Relaxed structures: InAs/Al0.5625Ga0.4375As0.5Sb0.5 on InP(001)

Each layer is strained to the substrate's lattice, and an alloy is one quasirandom cell.

A superlattice of the two layers (Al14As36Ga10In24Sb12), relaxed in r2SCAN:
96
Lattice="8.3226 0 0 0 8.3226 0 0 0 36.6452" pbc="T T T"
In 4.163 4.233 0.725
In 8.311 4.165 0.805
In 0.021 8.313 0.845
In 4.132 8.26 0.764
As 2.098 4.175 2.343
As 6.214 4.179 2.351
As 2.1 8.307 2.4
As 6.216 8.309 2.352
In 2.098 2.096 3.933
In 6.215 2.081 3.919
In 2.079 6.225 3.964
In 6.237 6.245 3.952
As 4.161 2.084 5.53
As 8.315 2.085 5.488
As 4.161 6.239 5.535
As 8.316 6.239 5.529
In 4.158 0.001 7.105
In 8.32 0.011 7.089
In 4.16 4.16 7.111
In 8.318 4.15 7.095
As 2.074 0.003 8.679
As 6.243 0.003 8.678
As 2.074 4.159 8.68
As 6.243 4.159 8.679
In 2.079 2.081 10.262
In 6.241 2.082 10.258
In 2.078 6.242 10.259
In 6.241 6.24 10.254
As 4.163 2.085 11.837
As 8.318 2.085 11.836
As 4.163 6.238 11.841
As 8.317 6.237 11.835
In 4.176 0.004 13.411
In 8.308 -0.001 13.403
In 0 4.161 13.42
In 4.16 4.158 13.428
As 2.077 0.005 14.958
As 6.247 0.007 15.007
As 2.076 4.156 15.006
As 6.247 4.155 15.007
In 2.084 6.266 16.544
In 2.065 2.055 16.564
In 6.259 2.083 16.6
In 6.244 6.241 16.576
As 4.146 2.066 18.147
As 4.15 6.254 18.146
As 0.019 2.065 18.207
As 0.018 6.262 18.157
Ga 4.16 0 19.524
Al 0.097 4.185 19.484
Ga 4.101 4.158 19.473
Al 0.009 8.302 19.554
As 2.103 4.188 20.916
As 2.099 8.305 20.916
As 6.228 8.3 20.918
Sb 6.239 4.172 20.981
Al 2.097 2.084 22.234
Al 2.166 6.25 22.326
Ga 6.234 1.952 22.381
Al 6.134 6.372 22.453
Sb 0.046 2.029 23.884
Sb 4.125 2.053 23.901
Sb 0.029 6.285 23.89
As 4.111 6.291 23.856
Ga 4.16 4.284 25.302
Al 8.322 4.155 25.411
Al 4.048 8.203 25.417
Al 0.135 8.317 25.549
Sb 2.124 4.185 26.942
Sb 6.211 8.29 26.948
Sb 6.198 4.196 26.951
As 2.135 8.273 26.963
Ga 2.189 1.972 28.371
Ga 6.118 2.076 28.478
Al 2.096 6.343 28.487
Ga 6.239 6.249 28.573
As 4.117 2.045 29.897
Sb 0.028 2.057 29.887
As 0.039 6.287 29.894
As 4.136 6.272 29.898
Ga 4.064 4.163 31.218
Al 0.129 4.287 31.306
Ga 4.156 8.315 31.319
Al 0.003 8.216 31.418
As 2.123 4.208 32.743
Sb 6.216 4.187 32.718
As 2.112 8.284 32.746
As 6.207 8.275 32.741
Al 2.085 2.081 34.042
Ga 6.244 1.979 34.138
Al 2.199 6.252 34.186
Al 6.099 6.336 34.267
Sb 0.024 2.059 35.665
Sb 4.143 2.065 35.659
Sb 0.007 6.258 35.661
As 4.128 6.266 35.707
